Relaxed surfaces of Fe2Ni3 (C2/m)

Miller indices refer to the conventional cell with roughly a = 8.0 Å, b = 3.5 Å, c = 5.6 Å, beta = 134.9°. A slab's termination, or an adsorbate's site, needn't be the most stable one. Unless it was free, the lattice is the bulk crystal's, which may come from another functional.

A (11-2) slab with Cl added as an adsorbate (1 Cl, 20 Fe and 30 Ni atoms, net moment 76.4 μB), relaxed in RPBE with the first 30 atoms held:
51
Lattice="-2.2446 6.3663 0 -8.7915 0 0 0 0 22.4681" pbc="T T F"
Fe -6.619 1.306 5.812
Fe -2.223 1.306 5.812
Fe -8.79 5.049 5.814
Fe -4.394 5.049 5.814
Ni -8.771 0.012 5.873
Ni -4.375 0.012 5.873
Ni -8.806 2.548 5.906
Ni -4.41 2.548 5.906
Ni -6.594 3.822 5.9
Ni -2.198 3.822 5.9
Ni -5.881 0.02 7.889
Ni -1.485 0.02 7.889
Ni -8.052 1.3 7.928
Ni -3.656 1.3 7.928
Fe -5.851 2.529 7.902
Fe -1.456 2.529 7.902
Ni -8.1 3.851 7.899
Ni -3.705 3.851 7.899
Fe -10.337 5.143 7.891
Fe -5.942 5.143 7.891
Fe -7.299 0.026 9.983
Fe -2.903 0.026 9.983
Ni -5.153 1.325 9.984
Ni -0.757 1.325 9.984
Fe -7.402 2.623 9.985
Fe -3.007 2.623 9.985
Ni -9.578 3.869 9.977
Ni -5.182 3.869 9.977
Ni -7.368 5.146 9.992
Ni -2.972 5.146 9.992
Ni -6.661 1.333 12.048
Ni -2.252 1.335 12.027
Ni -4.451 2.617 12.036
Ni -4.447 5.156 12.047
Fe -8.833 0.134 12.07
Fe -4.453 0.119 12.08
Ni -8.851 2.639 12.068
Fe -6.627 3.9 12.09
Fe -2.215 3.881 12.082
Ni -8.854 5.167 12.088
Fe -2.923 0.008 14.091
Ni -0.772 1.33 14.065
Ni -5.145 1.377 14.063
Fe -7.357 2.613 14.091
Fe -2.983 2.637 14.094
Ni -9.57 3.848 14.139
Ni -5.152 3.874 14.055
Ni -7.328 5.172 14.144
Ni -2.987 5.174 14.055
Fe -7.326 0.03 14.203
Cl -8.798 5.041 16.036

A (11-2) slab with Cl added as an adsorbate (1 Cl, 20 Fe and 30 Ni atoms, net moment 76.4 μB), relaxed in RPBE with the first 30 atoms held:
51
Lattice="-2.2446 6.3663 0 -8.7915 0 0 0 0 22.4681" pbc="T T F"
Fe -6.619 1.306 5.812
Fe -2.223 1.306 5.812
Fe -8.79 5.049 5.814
Fe -4.394 5.049 5.814
Ni -8.771 0.012 5.873
Ni -4.375 0.012 5.873
Ni -8.806 2.548 5.906
Ni -4.41 2.548 5.906
Ni -6.594 3.822 5.9
Ni -2.198 3.822 5.9
Ni -5.881 0.02 7.889
Ni -1.485 0.02 7.889
Ni -8.052 1.3 7.928
Ni -3.656 1.3 7.928
Fe -5.851 2.529 7.902
Fe -1.456 2.529 7.902
Ni -8.1 3.851 7.899
Ni -3.705 3.851 7.899
Fe -10.337 5.143 7.891
Fe -5.942 5.143 7.891
Fe -7.299 0.026 9.983
Fe -2.903 0.026 9.983
Ni -5.153 1.325 9.984
Ni -0.757 1.325 9.984
Fe -7.402 2.623 9.985
Fe -3.007 2.623 9.985
Ni -9.578 3.869 9.977
Ni -5.182 3.869 9.977
Ni -7.368 5.146 9.992
Ni -2.972 5.146 9.992
Ni -8.844 2.639 12.049
Fe -8.818 0.122 12.062
Fe -4.423 0.12 12.096
Ni -6.627 1.344 12.05
Ni -2.249 1.333 12.053
Ni -4.456 2.631 12.058
Fe -6.633 3.909 12.077
Fe -2.234 3.903 12.056
Ni -8.824 5.169 12.071
Ni -4.453 5.18 12.076
Ni -7.406 0.027 14.04
Ni -2.949 0.032 14.139
Ni -5.216 1.366 14.139
Ni -0.776 1.351 14.066
Fe -7.417 2.548 14.099
Fe -2.986 2.589 14.088
Ni -9.607 3.877 14.074
Ni -5.197 3.876 14.061
Fe -7.445 5.157 14.237
Fe -3.013 5.191 14.163
Cl -4.375 0.208 16.013

A (11-2) slab (20 Fe and 30 Ni atoms, net moment 76.2 μB), relaxed in RPBE with the first 30 atoms held:
50
Lattice="-2.2446 6.3663 0 -8.7915 0 0 0 0 22.4681" pbc="T T F"
Fe -6.619 1.306 5.812
Fe -2.223 1.306 5.812
Fe -8.79 5.049 5.814
Fe -4.394 5.049 5.814
Ni -8.771 0.012 5.873
Ni -4.375 0.012 5.873
Ni -8.806 2.548 5.906
Ni -4.41 2.548 5.906
Ni -6.594 3.822 5.9
Ni -2.198 3.822 5.9
Ni -5.881 0.02 7.889
Ni -1.485 0.02 7.889
Ni -8.052 1.3 7.928
Ni -3.656 1.3 7.928
Fe -5.851 2.529 7.902
Fe -1.456 2.529 7.902
Ni -8.1 3.851 7.899
Ni -3.705 3.851 7.899
Fe -10.337 5.143 7.891
Fe -5.942 5.143 7.891
Fe -7.299 0.026 9.983
Fe -2.903 0.026 9.983
Ni -5.153 1.325 9.984
Ni -0.757 1.325 9.984
Fe -7.402 2.623 9.985
Fe -3.007 2.623 9.985
Ni -9.578 3.869 9.977
Ni -5.182 3.869 9.977
Ni -7.368 5.146 9.992
Ni -2.972 5.146 9.992
Ni -6.641 1.344 12.046
Ni -2.246 1.344 12.045
Fe -8.821 0.126 12.076
Fe -4.426 0.126 12.078
Ni -8.842 2.642 12.058
Ni -4.446 2.642 12.058
Fe -6.629 3.907 12.075
Fe -2.233 3.906 12.074
Ni -8.837 5.173 12.072
Ni -4.442 5.173 12.071
Ni -7.382 0.033 14.066
Ni -2.986 0.032 14.066
Ni -5.198 1.345 14.08
Ni -0.802 1.345 14.079
Fe -7.417 2.544 14.12
Fe -3.021 2.543 14.119
Ni -9.612 3.881 14.087
Ni -5.218 3.881 14.087
Fe -7.419 5.195 14.189
Fe -3.024 5.194 14.188

A (201) slab (12 Fe and 18 Ni atoms, net moment 49.2 μB), relaxed in r2SCAN:
30
Lattice="3.5126 0 0 1.7563 8.7578 0 0 0 23.2171" pbc="T T F"
Fe 3.513 1.801 6.984
Fe 3.513 5.119 7.096
Ni 1.756 0.04 7.196
Ni 1.756 3.444 7.249
Ni 1.756 7.012 7.179
Fe 3.513 7.029 8.827
Ni 3.513 0.026 8.903
Fe 1.756 1.708 8.945
Ni 3.513 3.491 8.941
Ni 1.756 5.257 8.889
Ni 3.513 1.776 10.739
Fe 1.756 3.549 10.68
Ni 3.513 5.275 10.692
Fe 1.756 6.991 10.721
Ni 3.513 8.757 10.716
Fe 3.513 0.048 12.496
Ni 1.756 1.764 12.525
Fe 3.513 3.489 12.537
Ni 1.756 5.263 12.479
Ni 3.513 7.04 12.502
Ni 3.513 1.782 14.328
Ni 1.756 3.548 14.276
Fe 3.513 5.33 14.272
Ni 1.756 7.013 14.314
Fe 1.756 0.01 14.39
Ni 3.513 0.027 16.038
Ni 3.513 3.595 15.968
Ni 3.513 6.998 16.021
Fe 1.756 1.919 16.121
Fe 1.756 5.238 16.233

A (51-2) slab (16 Fe and 24 Ni atoms, net moment 65.4 μB), relaxed in r2SCAN:
40
Lattice="4.3828 0 0 -0.796 8.927 0 0 0 25.0926" pbc="T T F"
Fe 2.077 8.389 7.2
Ni -0.06 7.187 7.399
Ni 2.142 6.017 7.661
Ni -0.029 4.838 7.901
Fe 2.22 3.646 8.137
Fe 0.038 2.374 8.466
Ni 2.239 1.246 8.684
Ni 0.031 0.006 8.967
Ni 1.399 7.752 9.335
Fe 3.588 6.525 9.536
Fe 1.369 5.28 9.901
Ni 3.575 4.098 10.124
Ni 1.401 2.894 10.413
Ni 3.619 1.674 10.693
Fe 1.429 0.512 10.937
Fe 2.801 8.192 11.325
Ni 0.605 7.002 11.554
Ni 2.802 5.778 11.833
Ni 0.626 4.561 12.135
Fe 2.831 3.377 12.353
Fe 0.62 2.145 12.74
Ni 2.825 0.961 12.957
Ni -0.147 8.671 13.26
Ni 2.05 7.447 13.538
Fe -0.146 6.257 13.768
Fe 2.023 5.01 14.156
Ni -0.168 3.848 14.4
Ni 2.051 2.629 14.68
Ni -0.124 1.424 14.969
Fe 2.083 0.242 15.192
Fe 3.45 7.924 15.556
Ni 1.256 6.697 15.758
Ni 3.42 5.516 16.126
Ni 1.212 4.276 16.408
Fe 3.413 3.148 16.627
Fe 1.231 1.876 16.955
Ni 3.481 0.684 17.191
Ni 0.513 8.432 17.432
Ni 2.715 7.262 17.694
Fe 0.578 6.06 17.892

A (010) slab (12 Fe and 18 Ni atoms, net moment 48.9 μB), relaxed in r2SCAN:
30
Lattice="5.5652 0 0 0.1228 5.6696 0 0 0 22.9215" pbc="T T F"
Ni 0 0 7.114
Fe 4.416 2.261 7.086
Fe 1.272 3.409 7.086
Ni 2.254 1.128 7.158
Ni 3.434 4.542 7.158
Fe 3.952 0.513 8.826
Ni 0.575 1.719 8.818
Ni 2.844 2.835 8.813
Ni 5.113 3.95 8.818
Fe 1.736 5.157 8.826
Ni 0 0 10.591
Ni 2.264 1.134 10.58
Fe 4.482 2.313 10.585
Fe 1.206 3.356 10.585
Ni 3.424 4.536 10.58
Fe 3.928 0.522 12.336
Ni 0.58 1.701 12.341
Ni 2.844 2.835 12.33
Ni 5.108 3.968 12.341
Fe 1.76 5.148 12.336
Ni 0 0 14.109
Ni 2.269 1.115 14.104
Fe 4.458 2.322 14.096
Fe 1.23 3.347 14.096
Ni 3.419 4.554 14.104
Fe 3.993 0.574 15.836
Ni 0.59 1.707 15.764
Ni 2.844 2.835 15.807
Ni 5.098 3.962 15.764
Fe 1.695 5.096 15.836

A (40-3) slab (12 Fe and 18 Ni atoms, net moment 48.8 μB), relaxed in r2SCAN:
30
Lattice="3.5126 0 0 -1.7563 9.0071 0 0 0 22.9752" pbc="T T F"
Fe 1.756 7.233 7.048
Fe 1.756 0.083 7.121
Ni 0 1.792 7.205
Ni 1.756 3.615 7.204
Ni 0 5.407 7.206
Fe 0 3.549 8.817
Ni 0 7.226 8.818
Ni 1.756 9.004 8.837
Ni 1.756 1.756 8.909
Fe 1.756 5.446 8.865
Ni 1.756 3.589 10.608
Ni 0 5.392 10.6
Ni 1.756 7.198 10.617
Fe 0 8.956 10.58
Fe 0 1.828 10.666
Fe 1.756 5.346 12.309
Ni 1.756 1.782 12.375
Ni 0 3.585 12.367
Fe 0 7.225 12.395
Ni 1.756 8.983 12.359
Fe 0 1.728 14.11
Ni 0 5.418 14.066
Ni 1.756 7.177 14.138
Fe 1.756 3.625 14.158
Ni 0 8.955 14.157
Ni 1.756 1.767 15.769
Ni 0 3.559 15.772
Ni 1.756 5.382 15.77
Fe 0 7.091 15.854
Fe 1.756 8.948 15.927

A (221) slab (18 Fe and 27 Ni atoms, net moment 74 μB), relaxed in r2SCAN:
45
Lattice="4.3041 0 0 1.2994 10.2383 0 0 0 24.2493" pbc="T T F"
Fe 2.118 0.106 7.193
Ni 0.645 2.083 7.247
Ni 3.603 4.111 7.188
Ni 1.993 6.095 7.214
Fe 4.961 8.217 7.201
Ni 2.834 2.063 8.342
Fe 1.456 4.081 8.321
Fe 4.145 6.113 8.317
Ni 2.775 8.174 8.266
Ni 1.305 10.236 8.304
Fe 0.658 2.033 9.603
Ni 3.561 4.093 9.64
Ni 2.068 6.115 9.627
Ni 4.918 8.145 9.593
Fe 3.513 10.212 9.602
Fe 2.742 8.138 10.828
Ni 2.865 1.985 10.864
Ni 1.399 4.029 10.892
Fe 4.287 6.098 10.91
Ni 1.338 10.186 10.854
Fe 3.531 4.008 12.098
Ni 2.123 6.072 12.126
Ni 4.956 8.104 12.125
Ni 3.485 10.135 12.123
Fe 0.778 1.961 12.151
Fe 1.32 10.109 13.339
Ni 2.91 1.939 13.357
Ni 1.444 3.984 13.386
Ni 4.27 6.021 13.395
Fe 2.866 8.069 13.421
Ni 0.747 1.876 14.61
Fe 3.65 3.936 14.646
Fe 2.094 5.995 14.647
Ni 3.54 10.093 14.622
Ni 4.994 8.063 14.656
Fe 2.853 1.888 15.929
Ni 1.474 3.906 15.907
Ni 4.302 5.971 15.945
Fe 1.463 10.094 15.933
Ni 2.833 8.033 15.983
Ni 3.663 3.886 17.002
Fe 4.951 7.99 17.048
Ni 3.614 10.112 17.035
Ni 0.706 1.857 17.061
Fe 2.19 5.863 17.057

A (42-3) slab (18 Fe and 27 Ni atoms, net moment 74.4 μB), relaxed in r2SCAN:
45
Lattice="4.3828 0 0 1.7032 10.195 0 0 0 24.1165" pbc="T T F"
Fe 5.288 8.151 7.14
Fe 3.815 4.152 7.188
Ni 2.336 6.196 7.248
Ni 3.812 10.158 7.209
Ni 0.734 2.007 7.257
Ni 1.606 4.063 8.243
Fe 2.941 1.989 8.273
Ni 4.557 6.122 8.293
Ni 6.028 10.165 8.268
Fe 3.125 8.18 8.371
Ni 2.156 0.004 9.601
Fe 0.783 2.083 9.618
Ni 3.77 4.084 9.56
Fe 2.329 6.05 9.577
Ni 5.3 8.136 9.568
Ni 2.98 2.026 10.802
Ni 1.562 4.069 10.821
Fe 4.544 6.146 10.836
Ni 3.105 8.139 10.827
Fe 6.058 10.135 10.779
Fe 3.735 4.022 12.022
Fe 2.191 0.022 12.095
Ni 0.772 2.022 12.058
Ni 2.341 6.09 12.054
Ni 5.289 8.148 12.062
Ni 2.946 2.017 13.314
Fe 1.571 4.104 13.338
Ni 4.524 6.1 13.29
Fe 3.085 8.093 13.28
Ni 6.067 10.169 13.295
Fe 0.761 1.96 14.499
Ni 3.77 4.04 14.515
Ni 2.329 6.102 14.548
Fe 5.3 8.189 14.54
Ni 3.859 10.155 14.557
Fe 4.504 6.058 15.746
Fe 2.985 2.055 15.844
Ni 1.601 4.073 15.849
Ni 3.072 8.116 15.823
Ni 6.023 10.176 15.874
Ni 0.809 2.037 16.86
Ni 3.817 4.08 16.907
Ni 5.293 8.042 16.868
Fe 3.814 10.086 16.929
Fe 2.341 6.087 16.977

A (011) slab (16 Fe and 24 Ni atoms, net moment 65.3 μB), relaxed in r2SCAN:
40
Lattice="6.581 0 0 1.9787 6.3705 0 0 0 24.4679" pbc="T T F"
Fe 1.007 2.786 7.268
Ni 6.118 0.71 7.524
Ni 6.691 5.081 7.691
Ni 5.268 2.971 7.956
Fe 3.776 1.003 8.095
Fe 4.33 5.177 8.339
Ni 2.921 3.185 8.696
Ni 1.519 1.117 8.887
Ni 2.041 5.448 9.197
Fe 7.124 3.492 9.474
Fe 5.729 1.333 9.724
Ni 6.211 5.737 9.977
Ni 4.795 3.684 10.258
Ni 3.392 1.619 10.525
Fe 3.887 5.982 10.788
Fe 2.481 3.835 11.045
Ni 1.029 1.845 11.308
Ni 8.15 6.166 11.564
Ni 6.72 4.121 11.843
Fe 5.257 2.124 12.108
Fe 5.831 6.352 12.36
Ni 4.367 4.356 12.625
Ni 2.938 2.311 12.904
Ni 1.499 0.261 13.16
Fe 2.025 4.642 13.423
Fe 7.201 2.494 13.68
Ni 5.717 0.487 13.943
Ni 6.292 4.792 14.21
Ni 4.877 2.74 14.491
Fe 3.379 0.773 14.744
Fe 3.963 4.985 14.994
Ni 2.466 3.028 15.271
Ni 1.009 0.989 15.581
Ni 8.166 5.291 15.772
Fe 6.758 3.299 16.129
Fe 5.333 1.103 16.373
Ni 5.819 5.506 16.512
Ni 4.397 3.396 16.777
Ni 2.991 1.397 16.944
Fe 3.5 5.69 17.2

A (510) slab (20 Fe and 30 Ni atoms, net moment 82.2 μB), relaxed in r2SCAN:
50
Lattice="5.5652 0 0 -2.7212 9.2277 0 0 0 23.9388" pbc="T T F"
Fe 4.623 0.786 7.129
Fe 1.326 4.426 7.236
Ni -0.507 6.229 7.225
Ni -2.189 8.039 7.245
Ni 2.788 2.429 7.323
Fe -1.143 4.012 8.004
Ni 2.239 0.288 8.161
Ni 0.566 2.252 8.187
Ni 2.871 5.892 8.221
Fe 1.199 7.706 8.153
Ni -0.002 0.007 9.269
Fe 3.937 1.831 9.323
Ni 2.264 3.72 9.317
Ni 0.582 5.522 9.265
Fe -1.068 7.403 9.271
Fe 1.637 1.505 10.275
Ni 0.002 3.349 10.339
Ni 0.575 8.873 10.346
Fe 3.945 5.17 10.383
Ni 2.247 7.037 10.355
Ni 4.999 1.144 11.423
Ni 3.304 2.994 11.43
Fe 1.632 4.866 11.402
Ni -0.002 6.685 11.446
Fe -1.633 8.519 11.475
Ni 2.723 0.801 12.493
Fe 1.089 2.62 12.537
Ni -0.583 4.492 12.509
Ni 3.288 6.342 12.515
Fe 1.633 8.195 12.463
Ni 0.474 0.449 13.584
Fe 4.342 2.316 13.556
Ni 2.719 4.137 13.599
Ni -0.575 7.84 13.593
Fe 1.084 5.981 13.664
Ni 0.458 3.766 14.622
Fe -1.216 5.655 14.616
Fe 3.789 0.083 14.668
Ni 2.139 1.964 14.674
Ni 2.723 7.479 14.67
Ni -0.15 1.594 15.718
Ni 2.156 5.234 15.752
Ni 0.482 7.198 15.778
Fe -1.199 9.008 15.786
Fe 3.864 3.474 15.934
Ni -0.067 5.057 16.616
Ni 3.228 1.257 16.714
Fe 1.396 3.06 16.703
Ni 2.189 8.675 16.694
Fe -1.902 6.7 16.81

A (31-4) slab (18 Fe and 27 Ni atoms, net moment 73 μB), relaxed in r2SCAN:
45
Lattice="6.5729 0 0 0.4213 6.6574 0 0 0 25.3115" pbc="T T F"
Fe 5.15 2.059 7.248
Ni 6.15 4.352 7.517
Ni 0.466 6.647 7.718
Ni 0.909 2.336 7.943
Fe 1.902 4.571 8.082
Fe 2.344 0.378 8.275
Ni 3.256 2.645 8.619
Ni 4.162 5.008 8.829
Ni 4.65 0.624 9.111
Fe 5.622 2.929 9.377
Fe 6.484 5.361 9.63
Ni 0.475 0.99 9.922
Ni 1.369 3.321 10.138
Ni 2.275 5.632 10.339
Fe 2.809 1.257 10.622
Fe 3.684 3.683 10.835
Ni 4.624 5.958 11.154
Ni 5.114 1.624 11.38
Ni 6.033 3.964 11.642
Fe 0.421 6.247 11.918
Fe 0.858 2.002 12.15
Ni 1.816 4.286 12.42
Ni 2.725 6.614 12.656
Ni 3.213 2.285 12.891
Fe 4.171 4.569 13.162
Fe 4.608 0.324 13.393
Ni 5.569 2.607 13.669
Ni 6.488 4.947 13.931
Ni 0.405 0.613 14.158
Fe 1.346 2.888 14.476
Fe 2.22 5.314 14.69
Ni 2.755 0.939 14.973
Ni 3.66 3.25 15.174
Ni 4.554 5.581 15.389
Fe 5.119 1.21 15.682
Fe 5.98 3.642 15.935
Ni 0.379 5.947 16.201
Ni 0.868 1.563 16.483
Ni 1.774 3.926 16.693
Fe 2.686 6.193 17.036
Fe 3.127 2 17.229
Ni 4.12 4.235 17.368
Ni 4.985 6.582 17.593
Ni 5.452 2.219 17.794
Fe 6.452 4.513 18.063

A (11-1) slab (16 Fe and 24 Ni atoms, net moment 65.1 μB), relaxed in r2SCAN:
40
Lattice="4.3041 0 0 1.2952 8.6694 0 0 0 26.0208" pbc="T T F"
Ni 0.084 0.031 7.253
Fe 3.534 7.558 7.735
Fe 2.934 3.206 7.781
Ni 0.688 2.132 8.339
Ni 1.327 6.488 8.324
Ni 2.793 1.009 8.83
Ni 3.443 5.347 8.824
Fe 1.258 4.267 9.32
Fe 1.946 8.584 9.484
Ni 3.513 3.144 10.045
Ni 4.147 7.449 10.048
Fe 2.059 6.289 10.647
Fe 1.419 2.018 10.669
Ni 3.545 0.921 11.246
Ni 4.208 5.232 11.228
Ni 2.047 4.122 11.806
Ni 2.694 8.465 11.825
Fe 4.166 3.042 12.417
Fe 4.835 7.381 12.394
Ni 2.071 1.916 13.024
Ni 2.746 6.252 12.996
Fe 4.287 0.787 13.627
Fe 4.956 5.126 13.604
Ni 2.771 4.046 14.215
Ni 3.419 8.372 14.196
Ni 0.61 2.936 14.793
Ni 1.273 7.247 14.774
Fe 2.759 1.879 15.374
Fe 3.399 6.149 15.352
Ni 0.671 0.719 15.973
Ni 1.305 5.023 15.976
Fe 4.168 8.253 16.537
Fe 3.56 3.901 16.701
Ni 1.375 2.821 17.197
Ni 2.025 7.158 17.191
Ni 3.491 1.68 17.697
Ni 4.13 6.036 17.682
Fe 1.884 4.962 18.24
Fe 1.284 0.61 18.286
Ni 4.734 8.137 18.768
